Relaxed point defects in Lu3Sb5O12 (I-43m)

Each is one defect in a periodic cell, named by the atoms that it adds and removes. Nearby atoms may have rearranged, and its site needn't be the most stable one. Unless it was free, the lattice is the bulk crystal's, which may come from another functional.

One O vacancy (Lu12O47Sb20, charge +2), loosely relaxed in r2SCAN:
79
Lattice="0 0 -10.6667 0 10.6667 0 10.6667 0 0" pbc="T T T"
Sb 7.67 0.002 -10.65
Sb 0.002 7.671 -10.65
O 6.413 1.068 -9.577
O 9.577 4.232 -9.571
O 1.068 6.412 -9.577
O 6.432 6.432 -9.56
O 4.233 9.574 -9.571
O 4.175 4.172 -9.444
O 3.657 1.489 -9.217
O 1.498 3.658 -9.227
O 9.168 7.017 -9.188
O 7.018 9.168 -9.19
O 6.774 3.869 -8.953
O 3.867 6.768 -8.949
Sb 5.378 5.376 -8.293
Sb 3.004 3.002 -8.177
Sb 8.069 2.598 -8.072
Sb 2.599 8.068 -8.073
Lu 10.646 5.328 -7.984
Lu 5.325 10.649 -7.985
Sb 7.857 7.857 -7.944
Sb 10.512 10.514 -7.722
O 9.177 9.181 -7.099
O 6.794 1.681 -6.8
O 8.907 3.872 -6.756
O 1.677 6.794 -6.801
O 3.87 8.905 -6.754
O 9.701 1.123 -6.482
O 1.119 9.7 -6.482
O 4.17 1.059 -6.417
O 1.061 4.169 -6.421
O 9.578 6.443 -6.407
O 6.44 9.582 -6.408
Lu 7.992 0.055 -5.321
Sb 5.269 2.31 -5.331
Sb 2.31 5.271 -5.332
Sb 8.294 5.429 -5.308
Lu 0.052 7.992 -5.321
Sb 5.43 8.296 -5.308
Lu 10.534 2.755 -5.218
Lu 2.754 10.531 -5.219
O 1.094 1.094 -4.393
O 9.632 9.634 -4.325
O 6.401 1.115 -4.246
O 9.485 4.323 -4.185
O 1.111 6.4 -4.247
O 4.323 9.485 -4.184
O 9.018 6.893 -3.86
O 6.892 9.023 -3.862
O 3.835 1.638 -3.833
O 1.641 3.834 -3.836
O 9.167 1.539 -3.668
O 1.538 9.166 -3.67
Sb 0.038 0.039 -3.086
Sb 7.858 2.798 -2.763
Sb 2.797 7.857 -2.763
Lu 10.661 5.373 -2.659
Lu 5.37 10.664 -2.658
Sb 2.551 2.551 -2.563
Sb 8.135 8.138 -2.551
Sb 5.34 5.342 -2.333
O 3.831 3.831 -1.69
O 6.833 6.836 -1.726
O 7.014 1.504 -1.466
O 9.143 3.65 -1.467
O 1.5 7.017 -1.467
O 3.65 9.145 -1.469
O 4.237 1.05 -1.092
O 1.049 4.238 -1.096
O 6.391 4.273 -1.06
O 4.271 6.392 -1.06
O 9.584 6.448 -1.079
O 6.445 9.587 -1.079
Lu 5.363 2.621 -0.054
Lu 2.621 5.36 -0.052
Sb 10.606 2.996 -0.047
Lu 8.011 5.341 -0.011
Lu 5.342 8.01 -0.013
Sb 2.996 10.605 -0.043

One O vacancy (Lu12O47Sb20, charge +1, atomic moments summing to 0.5 μB), loosely relaxed in r2SCAN:
79
Lattice="0 0 -10.6667 0 10.6667 0 10.6667 0 0" pbc="T T T"
Lu 5.308 2.653 -10.641
Lu 2.653 5.31 -10.641
O 6.437 1.077 -9.591
O 9.57 4.248 -9.565
O 1.076 6.441 -9.591
O 4.246 9.57 -9.566
O 4.209 4.209 -9.507
O 6.418 6.418 -9.536
O 3.688 1.493 -9.25
O 1.493 3.692 -9.249
O 9.176 7.026 -9.181
O 7.024 9.176 -9.181
O 6.791 3.845 -8.957
O 3.844 6.79 -8.956
Sb 5.316 5.316 -8.307
Sb 8.093 2.594 -8.089
Sb 2.594 8.094 -8.088
Sb 2.591 2.592 -7.986
Lu 10.65 5.367 -8.004
Lu 5.367 10.649 -8.005
Sb 7.865 7.866 -7.931
Sb 10.556 10.557 -7.717
O 9.191 9.193 -7.091
O 6.823 1.662 -6.819
O 1.663 6.824 -6.817
O 8.902 3.864 -6.749
O 3.866 8.899 -6.748
O 9.69 1.118 -6.461
O 1.117 9.689 -6.463
O 4.225 1.029 -6.422
O 1.033 4.225 -6.421
O 9.571 6.445 -6.407
O 6.445 9.571 -6.407
Sb 5.299 2.309 -5.361
Sb 2.311 5.3 -5.359
Lu 8.002 0.044 -5.334
Sb 8.299 5.42 -5.306
Lu 0.044 8.002 -5.335
Sb 5.421 8.298 -5.306
Lu 10.547 2.76 -5.235
Lu 2.76 10.545 -5.235
O 1.105 1.104 -4.394
O 6.416 1.112 -4.262
O 1.11 6.416 -4.261
O 9.635 9.635 -4.309
O 9.507 4.331 -4.189
O 4.331 9.505 -4.189
O 3.845 1.656 -3.86
O 1.659 3.845 -3.859
O 9.009 6.892 -3.853
O 6.892 9.013 -3.854
O 9.192 1.554 -3.672
O 1.554 9.191 -3.674
Sb 0.05 0.05 -3.087
Sb 7.87 2.798 -2.753
Sb 2.797 7.869 -2.753
Lu 5.39 0.011 -2.656
Lu 0.009 5.391 -2.656
Sb 2.56 2.559 -2.589
Sb 8.127 8.13 -2.537
Sb 5.32 5.32 -2.319
O 3.833 3.834 -1.711
O 6.83 6.832 -1.702
O 7.052 1.459 -1.5
O 9.15 3.656 -1.462
O 1.458 7.056 -1.5
O 3.654 9.149 -1.462
O 4.252 1.063 -1.104
O 1.063 4.254 -1.104
O 6.392 4.252 -1.064
O 4.251 6.393 -1.065
O 9.576 6.445 -1.071
O 6.441 9.577 -1.071
Sb 7.682 0.004 -0.002
Sb 10.636 3.023 -0.024
Lu 7.993 5.341 -0.001
Sb 0.003 7.686 -0.002
Lu 5.339 7.993 -0.001
Sb 3.021 10.635 -0.025

One Lu vacancy (Lu11O48Sb20, charge -3), loosely relaxed in r2SCAN:
79
Lattice="0 0 -10.6667 0 10.6667 0 10.6667 0 0" pbc="T T T"
Sb 0.035 7.69 -10.663
Lu 5.256 7.925 -10.653
O 6.375 1.112 -9.608
O 9.615 4.271 -9.635
O 6.388 6.371 -9.605
O 4.24 9.602 -9.623
O 1.115 6.601 -9.469
O 4.223 4.138 -9.409
O 3.575 1.447 -9.161
O 9.113 7.019 -9.197
O 7.005 9.206 -9.154
O 1.258 3.444 -9.023
O 6.89 3.867 -8.987
O 4.078 6.98 -8.781
Sb 5.301 5.33 -8.316
Sb 8.109 2.573 -8.106
Lu 0.078 5.319 -8.082
Sb 2.572 8.065 -8.139
Lu 5.307 0 -8.019
Sb 2.768 2.809 -7.936
Sb 7.891 7.899 -7.903
Sb 0.042 0.046 -7.648
O 1.519 1.46 -6.959
O 9.169 9.192 -7.05
O 6.832 1.714 -6.815
O 8.996 3.823 -6.801
O 1.757 6.844 -6.779
O 3.818 9.045 -6.791
O 4.275 1.087 -6.425
O 9.596 1.085 -6.4
O 1.095 4.292 -6.403
O 9.626 6.398 -6.444
O 1.062 9.579 -6.425
O 6.405 9.604 -6.417
Sb 5.295 8.355 -5.378
Lu 2.667 0.001 -5.335
Lu 8 0.002 -5.336
Sb 5.294 2.315 -5.295
Lu 0.03 2.686 -5.339
Sb 2.365 5.335 -5.336
Sb 8.392 5.336 -5.335
Lu 0.031 7.986 -5.334
O 6.405 1.067 -4.254
O 1.098 6.381 -4.267
O 9.598 9.588 -4.275
O 1.06 1.092 -4.25
O 9.627 4.275 -4.227
O 4.276 9.581 -4.245
O 3.817 1.624 -3.879
O 1.758 3.827 -3.892
O 8.999 6.851 -3.868
O 6.835 8.957 -3.857
O 1.519 9.212 -3.715
O 9.169 1.48 -3.624
Sb 0.042 10.627 -3.023
Sb 7.892 2.772 -2.768
Lu 5.306 0.006 -2.653
Sb 2.765 7.865 -2.734
Lu 0.079 5.353 -2.59
Sb 8.112 8.103 -2.564
Sb 2.569 2.602 -2.53
Sb 5.305 5.339 -2.361
O 4.079 3.69 -1.898
O 6.891 6.807 -1.688
O 1.258 7.227 -1.647
O 7.001 1.47 -1.517
O 9.113 3.649 -1.472
O 3.577 9.223 -1.507
O 4.226 6.533 -1.269
O 1.114 4.073 -1.199
O 6.39 4.303 -1.069
O 6.375 9.561 -1.063
O 4.239 1.071 -1.047
O 9.615 6.399 -1.035
Sb 2.972 0.003 -0.001
Sb 7.61 0.002 -0.001
Lu 5.258 2.749 -0.023
Sb 0.035 2.982 -0.007
Lu 8.001 5.335 -0.002

One Lu vacancy (Lu11O48Sb20, charge -2, atomic moments summing to 0.8 μB), loosely relaxed in r2SCAN:
79
Lattice="0 0 -10.6667 0 10.6667 0 10.6667 0 0" pbc="T T T"
Lu 5.207 2.723 -10.651
Lu 7.994 5.343 -10.662
Lu 5.26 7.917 -10.641
O 6.347 1.117 -9.598
O 9.617 4.274 -9.641
O 6.371 6.359 -9.576
O 4.219 9.588 -9.638
O 1.108 6.602 -9.464
O 3.544 1.423 -9.189
O 9.09 7.037 -9.225
O 6.972 9.205 -9.154
O 1.254 3.431 -9.067
O 4.178 4.016 -9.113
O 6.881 3.908 -8.911
O 4.081 6.949 -8.746
Sb 5.353 5.36 -8.206
Sb 8.115 2.584 -8.085
Lu 0.098 5.297 -8.092
Sb 2.575 8.064 -8.142
Sb 2.707 2.74 -8.005
Lu 5.272 10.662 -8.024
Sb 7.889 7.911 -7.921
Sb 10.654 0.002 -7.664
O 9.169 9.207 -7.07
O 1.531 1.478 -6.966
O 6.848 1.755 -6.768
O 9.083 3.821 -6.813
O 1.798 6.85 -6.756
O 3.827 9.107 -6.817
O 4.217 1.26 -6.509
O 1.296 4.228 -6.498
O 9.683 6.388 -6.453
O 9.613 1.091 -6.403
O 1.064 9.595 -6.44
O 6.4 9.652 -6.42
Lu 2.675 0.021 -5.353
Lu 0.072 2.699 -5.364
Sb 5.303 8.385 -5.387
Lu 8.005 0.023 -5.323
Sb 5.311 2.363 -5.278
Sb 8.44 5.337 -5.345
Sb 2.434 5.358 -5.325
Lu 0.062 7.988 -5.329
O 1.058 1.092 -4.271
O 6.4 1.085 -4.251
O 1.122 6.367 -4.284
O 4.281 9.617 -4.269
O 9.603 9.583 -4.285
O 9.671 4.269 -4.242
O 3.833 1.646 -3.89
O 1.796 3.837 -3.921
O 9.021 6.845 -3.878
O 6.838 8.952 -3.873
O 1.531 9.208 -3.739
O 9.155 1.469 -3.615
Sb 0.05 10.619 -3.037
Sb 7.873 2.749 -2.765
Sb 2.777 7.85 -2.754
Lu 5.301 0.014 -2.652
Lu 0.085 5.372 -2.608
Sb 8.109 8.09 -2.572
Sb 2.555 2.604 -2.536
Sb 5.282 5.317 -2.311
O 4.025 3.692 -1.811
O 6.895 6.777 -1.695
O 1.266 7.224 -1.663
O 6.963 1.469 -1.51
O 9.068 3.638 -1.451
O 3.583 9.221 -1.535
O 4.205 6.543 -1.254
O 1.081 4.031 -1.245
O 6.369 9.551 -1.067
O 4.221 1.059 -1.042
O 6.33 4.302 -0.978
O 9.622 6.388 -1.04
Sb 10.629 2.968 -0.063
Sb 2.945 10.613 -0.055
Sb 7.585 0.007 0.001
Sb 0.031 7.686 -0.006

One Sb vacancy (Lu12O48Sb19, charge -3), loosely relaxed in r2SCAN:
79
Lattice="0 0 -10.6667 0 10.6667 0 10.6667 0 0" pbc="T T T"
Sb 0.024 3.011 -10.663
Lu 5.347 2.547 -10.643
O 4.301 4.212 -9.676
O 6.567 1.046 -9.621
O 9.605 4.243 -9.577
O 1.021 6.363 -9.613
O 6.352 6.426 -9.573
O 1.573 3.54 -9.264
O 9.145 6.993 -9.16
O 7.188 9.219 -9.211
O 3.937 1.539 -9.126
O 4.345 9.087 -9.074
O 6.874 3.825 -9.014
O 3.635 6.504 -8.783
Sb 5.297 5.283 -8.362
Lu 5.35 0.024 -8.118
Sb 8.137 2.557 -8.108
Sb 2.679 8.133 -8.13
Sb 2.872 2.707 -7.958
Lu 10.639 5.394 -7.972
Sb 7.865 7.895 -7.896
Sb 0.025 0.001 -7.654
O 1.574 1.398 -7.128
O 9.146 9.158 -6.993
O 6.874 1.648 -6.842
O 8.895 3.864 -6.798
O 1.51 6.8 -6.807
O 4.3 0.989 -6.453
O 3.626 8.762 -6.488
O 9.606 1.087 -6.422
O 0.999 4.219 -6.445
O 9.461 6.413 -6.414
O 1.022 9.612 -6.363
O 6.349 9.571 -6.421
Sb 5.296 2.302 -5.382
Lu 10.638 7.97 -5.394
Lu 10.637 2.693 -5.269
Sb 2.208 5.33 -5.333
Sb 8.228 5.333 -5.333
Sb 5.299 8.358 -5.277
Lu 2.669 10.663 -5.331
Lu 7.971 10.664 -5.33
O 1.022 1.053 -4.3
O 9.46 4.253 -4.251
O 6.351 1.093 -4.24
O 3.632 1.885 -4.165
O 1.002 6.443 -4.222
O 9.607 9.577 -4.241
O 4.302 9.671 -4.205
O 1.51 3.86 -3.862
O 8.902 6.804 -3.864
O 6.878 9.013 -3.822
O 9.146 1.506 -3.675
O 1.572 9.266 -3.542
Sb 0.026 10.663 -3.009
Sb 7.866 2.767 -2.769
Lu 10.64 5.27 -2.694
Sb 2.871 7.963 -2.703
Sb 8.142 8.11 -2.554
Sb 2.68 2.535 -2.533
Lu 5.342 10.648 -2.542
Sb 5.299 5.387 -2.305
O 3.628 4.174 -1.897
O 6.878 6.84 -1.653
O 4.346 1.589 -1.581
O 7.188 1.448 -1.45
O 9.147 3.67 -1.507
O 3.925 9.133 -1.53
O 1.571 7.122 -1.401
O 6.35 4.242 -1.094
O 1.022 4.299 -1.053
O 9.607 6.422 -1.088
O 4.3 6.459 -0.995
O 6.551 9.625 -1.035
Lu 2.669 5.334 -0.002
Lu 7.971 5.335 0
Sb 0.026 7.654 -0.002
Lu 5.337 8.121 -0.012
Sb 7.849 10.664 0

One Sb vacancy (Lu12O48Sb19, charge -2, atomic moments summing to 0.8 μB), loosely relaxed in r2SCAN:
79
Lattice="0 0 -10.6667 0 10.6667 0 10.6667 0 0" pbc="T T T"
Sb 0.022 3 -10.66
Lu 5.339 2.551 -10.646
O 4.3 4.209 -9.677
O 6.545 1.046 -9.621
O 9.61 4.246 -9.586
O 1.046 6.405 -9.597
O 6.348 6.423 -9.567
O 1.561 3.552 -9.253
O 9.147 7.001 -9.167
O 7.138 9.215 -9.211
O 3.928 1.539 -9.126
O 4.277 9.077 -9.064
O 6.876 3.815 -9.023
O 3.638 6.477 -8.76
Sb 5.322 5.254 -8.359
Lu 5.34 0.022 -8.113
Sb 8.143 2.551 -8.113
Sb 2.708 8.075 -8.071
Sb 2.864 2.708 -7.956
Lu 10.634 5.386 -7.987
Sb 7.863 7.897 -7.899
Sb 0.022 0.005 -7.664
O 1.561 1.41 -7.114
O 9.15 9.164 -7.005
O 6.876 1.639 -6.851
O 8.906 3.858 -6.804
O 1.535 6.818 -6.824
O 4.299 0.987 -6.455
O 3.632 8.746 -6.463
O 9.61 1.08 -6.419
O 0.99 4.24 -6.425
O 9.483 6.415 -6.415
O 1.046 9.596 -6.402
O 6.347 9.566 -6.42
Sb 5.319 2.306 -5.409
Lu 10.634 7.984 -5.385
Lu 10.633 2.679 -5.276
Sb 2.22 5.327 -5.333
Sb 8.245 5.333 -5.333
Lu 2.67 10.665 -5.329
Lu 7.968 10.665 -5.329
Sb 5.323 8.358 -5.25
O 1.044 1.067 -4.261
O 6.348 1.099 -4.242
O 3.636 1.907 -4.189
O 9.482 4.252 -4.25
O 0.998 6.424 -4.242
O 9.611 9.584 -4.246
O 4.301 9.674 -4.203
O 8.913 6.809 -3.858
O 1.537 3.844 -3.847
O 6.879 9.025 -3.811
O 9.147 1.5 -3.666
O 1.561 9.255 -3.555
Sb 0.023 10.658 -2.999
Sb 7.863 2.766 -2.769
Lu 10.636 5.278 -2.681
Sb 2.865 7.96 -2.704
Sb 2.706 2.587 -2.585
Sb 8.148 8.114 -2.549
Lu 5.335 10.651 -2.546
Sb 5.321 5.412 -2.307
O 3.633 4.197 -1.916
O 4.287 1.598 -1.591
O 6.879 6.851 -1.641
O 7.144 1.449 -1.454
O 9.15 3.658 -1.501
O 3.92 9.132 -1.53
O 1.56 7.109 -1.412
O 6.348 4.245 -1.099
O 1.044 4.263 -1.067
O 9.611 6.418 -1.082
O 4.3 6.46 -0.991
O 6.532 9.625 -1.036
Lu 2.67 5.333 -0.002
Lu 7.968 5.335 0
Sb 0.023 7.665 -0.009
Lu 5.33 8.116 -0.012
Sb 7.826 10.665 0.001

One interstitial O atom (Lu12O49Sb20, charge -2), loosely relaxed in r2SCAN:
81
Lattice="0 0 -10.6667 0 10.6667 0 10.6667 0 0" pbc="T T T"
Sb 0.128 3.013 -10.597
O 4.238 4.247 -9.73
O 6.468 1.042 -9.627
O 9.551 4.233 -9.588
O 6.393 6.354 -9.648
O 1.067 6.593 -9.605
O 4.292 9.519 -9.626
O 3.783 1.406 -9.264
O 1.477 4.001 -9.294
O 9.191 7.069 -9.173
O 7.074 9.17 -9.179
O 1.106 1.566 -9.094
O 6.769 3.769 -9.053
O 3.807 6.788 -9.045
Sb 5.286 5.268 -8.438
Sb 8.072 2.529 -8.141
Sb 2.512 2.578 -8.089
Lu 10.665 5.397 -8.078
Sb 2.548 8.082 -8.129
Lu 5.353 10.633 -8.046
Sb 7.869 7.856 -7.868
Sb 0.13 0.075 -7.663
O 6.769 1.619 -6.9
O 1.659 6.753 -6.903
O 8.81 3.838 -6.838
O 3.887 8.826 -6.846
O 9.071 9.054 -6.839
O 1.479 1.378 -6.664
O 0.949 4.217 -6.456
O 4.238 0.94 -6.423
O 9.553 1.084 -6.438
O 9.543 6.369 -6.439
O 1.113 9.497 -6.372
O 6.392 9.523 -6.437
Sb 5.286 2.235 -5.403
Sb 2.247 5.263 -5.41
Sb 8.292 5.285 -5.389
Lu 10.587 7.986 -5.355
Sb 5.318 8.272 -5.377
Lu 8.009 10.59 -5.383
Lu 0 2.594 -5.274
Lu 2.614 10.644 -5.246
O 6.395 1.024 -4.316
O 9.542 4.233 -4.303
O 1.05 6.368 -4.302
O 4.252 9.5 -4.272
O 9.593 9.594 -4.208
O 1.068 1.065 -4.076
O 3.808 1.621 -3.884
O 1.659 3.767 -3.921
O 8.965 6.814 -3.856
O 6.828 8.944 -3.863
O 9.194 1.497 -3.601
O 1.489 9.205 -3.561
Sb 10.619 10.641 -2.903
Sb 7.874 2.798 -2.808
Sb 2.778 7.883 -2.789
Lu 10.587 5.315 -2.686
Lu 5.355 10.601 -2.712
Sb 2.552 2.545 -2.595
Sb 8.108 8.094 -2.577
Sb 5.317 5.294 -2.399
O 3.889 3.824 -1.844
O 6.827 6.808 -1.726
O 9.076 3.828 -1.612
O 3.761 9.12 -1.552
O 7.075 1.492 -1.497
O 1.49 7.111 -1.465
O 4.293 1.044 -1.15
O 1.114 4.296 -1.175
O 4.251 6.398 -1.17
O 6.393 4.234 -1.148
O 9.593 6.463 -1.077
O 6.468 9.573 -1.098
Lu 8.008 5.29 -0.08
Lu 5.355 7.96 -0.07
Lu 5.354 2.624 -0.035
Lu 2.612 5.424 -0.025
Sb 10.619 7.766 -0.029
Sb 3.061 10.646 -0.024
Sb 7.717 10.646 -0.023

One interstitial O atom (Lu12O49Sb20, charge -1, atomic moments summing to 0.8 μB), loosely relaxed in r2SCAN:
81
Lattice="0 0 -10.6667 0 10.6667 0 10.6667 0 0" pbc="T T T"
O 4.236 4.235 -9.69
O 6.418 1.054 -9.621
O 9.542 4.228 -9.612
O 6.408 6.382 -9.611
O 1.072 6.537 -9.611
O 4.265 9.509 -9.631
O 3.659 1.377 -9.274
O 1.465 3.882 -9.338
O 9.186 7.048 -9.214
O 7.049 9.176 -9.212
O 6.773 3.796 -9.039
O 3.812 6.778 -9.044
O 0.88 1.49 -8.928
Sb 5.293 5.274 -8.419
Sb 8.07 2.547 -8.148
Sb 2.482 2.553 -8.064
Lu 10.658 5.365 -8.078
Sb 2.568 8.067 -8.136
Lu 5.33 10.62 -8.046
Sb 7.911 7.904 -7.924
Sb 0.167 0.113 -7.514
O 9.192 9.178 -7.035
O 6.785 1.646 -6.878
O 8.841 3.861 -6.853
O 1.676 6.749 -6.899
O 3.904 8.843 -6.851
O 1.516 1.373 -6.577
O 0.966 4.206 -6.461
O 9.555 6.4 -6.457
O 6.432 9.534 -6.453
O 4.252 0.948 -6.419
O 9.565 1.123 -6.422
O 1.147 9.501 -6.357
Sb 5.29 2.252 -5.405
Sb 2.272 5.253 -5.421
Sb 8.303 5.302 -5.406
Sb 5.348 8.28 -5.388
Lu 7.992 10.637 -5.369
Lu 10.633 7.959 -5.348
Lu 0.018 2.623 -5.222
Lu 2.657 10.647 -5.195
O 6.399 1.053 -4.304
O 9.54 4.25 -4.3
O 1.083 6.364 -4.309
O 4.282 9.491 -4.266
O 9.601 9.593 -4.279
O 1.069 1.056 -4.046
O 3.815 1.63 -3.871
O 1.677 3.773 -3.917
O 8.988 6.832 -3.875
O 6.853 8.965 -3.881
O 9.176 1.485 -3.605
O 1.488 9.171 -3.582
Sb 10.601 10.606 -2.923
Sb 7.865 2.795 -2.803
Sb 2.786 7.857 -2.796
Lu 10.596 5.346 -2.704
Lu 5.362 10.615 -2.706
Sb 2.551 2.538 -2.578
Sb 8.112 8.097 -2.586
Sb 5.31 5.288 -2.389
O 3.877 3.825 -1.798
O 6.83 6.81 -1.732
O 9.099 3.78 -1.589
O 3.74 9.117 -1.553
O 7.045 1.491 -1.502
O 1.484 7.079 -1.489
O 1.087 4.305 -1.191
O 4.251 6.393 -1.156
O 4.266 1.037 -1.147
O 6.393 4.232 -1.136
O 9.585 6.461 -1.097
O 6.463 9.575 -1.108
Lu 7.995 5.312 -0.075
Lu 5.359 7.961 -0.07
Sb 3.035 10.605 -0.059
Sb 7.684 0.004 -0.023
Lu 5.319 2.632 -0.041
Sb 0.064 3.042 -0.009
Lu 2.623 5.382 -0.032
Sb 10.641 7.733 -0.04

One interstitial Lu atom (Lu13O48Sb20, charge +3), loosely relaxed in r2SCAN:
81
Lattice="0 0 -10.6667 0 10.6667 0 10.6667 0 0" pbc="T T T"
Sb 10.65 3.015 -10.652
Sb 3.018 10.649 -10.652
O 6.38 1.111 -9.637
O 9.585 4.289 -9.587
O 1.113 6.374 -9.635
O 4.294 9.585 -9.589
O 4.225 4.222 -9.521
O 6.452 6.45 -9.475
Lu 9.274 9.264 -9.279
O 3.629 1.483 -9.159
O 1.486 3.622 -9.161
O 9.106 7.155 -9.11
O 7.161 9.104 -9.111
O 6.807 3.868 -8.965
O 3.871 6.805 -8.965
Sb 5.32 5.318 -8.291
Sb 8.093 2.603 -8.096
Sb 2.604 8.092 -8.099
Lu 5.347 0.01 -7.993
Lu 0.014 5.343 -7.992
Sb 2.86 2.856 -7.935
Sb 7.666 7.662 -7.67
Sb 0.259 0.255 -7.532
O 9.109 9.106 -7.167
O 1.58 1.578 -6.939
O 6.836 1.665 -6.839
O 8.96 3.868 -6.808
O 1.67 6.832 -6.839
O 3.871 8.954 -6.809
O 9.474 6.45 -6.454
O 6.453 9.47 -6.454
O 4.281 1.066 -6.406
O 9.634 1.11 -6.379
O 1.071 4.279 -6.406
O 1.113 9.63 -6.379
Sb 5.346 2.337 -5.35
Lu 2.715 0.029 -5.271
Lu 7.989 0.01 -5.347
Lu 0.032 2.714 -5.272
Sb 2.342 5.344 -5.35
Sb 8.29 5.319 -5.321
Lu 0.014 7.986 -5.348
Sb 5.321 8.286 -5.323
O 6.403 1.069 -4.283
O 1.075 6.402 -4.282
O 9.588 9.585 -4.298
O 1.08 1.079 -4.222
O 9.52 4.224 -4.226
O 4.226 9.515 -4.226
O 8.964 6.806 -3.872
O 6.809 8.957 -3.872
O 3.842 1.672 -3.845
O 1.676 3.84 -3.845
O 9.158 1.483 -3.63
O 1.487 9.16 -3.628
Sb 10.649 10.649 -3.02
Sb 7.935 2.858 -2.863
Sb 2.859 7.935 -2.86
Lu 5.269 0.031 -2.717
Lu 0.035 5.266 -2.717
Sb 2.553 2.55 -2.556
Sb 8.099 8.096 -2.605
Sb 5.347 5.346 -2.343
O 3.843 3.841 -1.681
O 6.839 6.835 -1.673
O 6.932 1.581 -1.585
O 1.582 6.932 -1.582
O 9.16 3.622 -1.487
O 3.628 9.16 -1.488
O 4.222 1.079 -1.081
O 1.081 4.217 -1.081
O 6.405 4.281 -1.074
O 4.282 6.403 -1.074
O 9.635 6.374 -1.114
O 6.381 9.632 -1.117
Sb 7.531 0.261 -0.266
Sb 0.261 7.527 -0.261
Lu 5.271 2.714 -0.035
Lu 2.716 5.266 -0.036
Lu 7.991 5.345 -0.015
Lu 5.348 7.989 -0.015

One interstitial Lu atom (Lu13O48Sb20, charge +2, atomic moments summing to 0.5 μB), loosely relaxed in r2SCAN:
81
Lattice="0 0 -10.6667 0 10.6667 0 10.6667 0 0" pbc="T T T"
O 6.364 1.1 -9.648
O 9.576 4.274 -9.585
O 1.1 6.353 -9.648
O 4.278 9.575 -9.587
O 4.217 4.214 -9.524
O 6.425 6.424 -9.48
Lu 9.314 9.313 -9.292
O 3.63 1.485 -9.17
O 1.487 3.621 -9.171
O 9.072 7.138 -9.099
O 7.139 9.072 -9.099
O 3.852 6.791 -8.952
O 6.795 3.851 -8.95
Sb 5.31 5.31 -8.286
Sb 8.099 2.588 -8.102
Sb 2.59 8.095 -8.103
Lu 0.001 5.362 -8.01
Lu 5.366 10.664 -8.01
Sb 2.862 2.858 -7.948
Sb 7.674 7.672 -7.677
Sb 0.254 0.249 -7.527
O 9.102 9.1 -7.134
O 1.578 1.574 -6.954
O 6.841 1.65 -6.84
O 8.958 3.856 -6.801
O 1.653 6.838 -6.84
O 3.86 8.952 -6.801
O 9.487 6.439 -6.452
O 6.442 9.483 -6.452
O 4.284 1.062 -6.419
O 9.634 1.112 -6.378
O 1.067 4.281 -6.42
O 1.115 9.63 -6.377
Sb 5.354 2.322 -5.359
Sb 2.327 5.352 -5.359
Lu 10.662 7.991 -5.357
Lu 7.994 10.659 -5.357
Lu 2.721 0.024 -5.274
Lu 0.027 2.719 -5.275
Sb 8.295 5.319 -5.326
Sb 5.321 8.29 -5.327
O 6.415 1.068 -4.282
O 1.073 6.414 -4.281
O 9.595 9.592 -4.283
O 1.091 1.089 -4.249
O 9.524 4.22 -4.22
O 4.222 9.518 -4.22
O 3.852 1.684 -3.855
O 1.689 3.851 -3.856
O 8.968 6.783 -3.881
O 6.786 8.963 -3.882
O 9.169 1.493 -3.635
O 1.495 9.169 -3.631
Sb 10.665 10.664 -3.019
Sb 7.939 2.854 -2.861
Sb 2.855 7.936 -2.858
Lu 5.294 0.016 -2.712
Lu 0.02 5.293 -2.711
Sb 2.559 2.557 -2.565
Sb 8.092 8.088 -2.601
Sb 5.346 5.345 -2.315
O 3.847 3.845 -1.689
O 6.982 1.56 -1.573
O 6.828 6.825 -1.644
O 1.562 6.98 -1.57
O 9.167 3.629 -1.492
O 3.636 9.166 -1.492
O 4.229 1.084 -1.098
O 1.086 4.221 -1.097
O 6.413 4.269 -1.062
O 4.271 6.412 -1.062
O 9.637 6.374 -1.1
O 6.384 9.634 -1.103
Sb 7.582 0.235 -0.245
Sb 0.235 7.581 -0.241
Lu 5.281 2.7 -0.023
Sb 10.648 3.026 -0.001
Lu 2.701 5.278 -0.023
Lu 7.995 5.368 -0.001
Lu 5.37 7.994 -0.002
Sb 3.03 10.647 -0.002
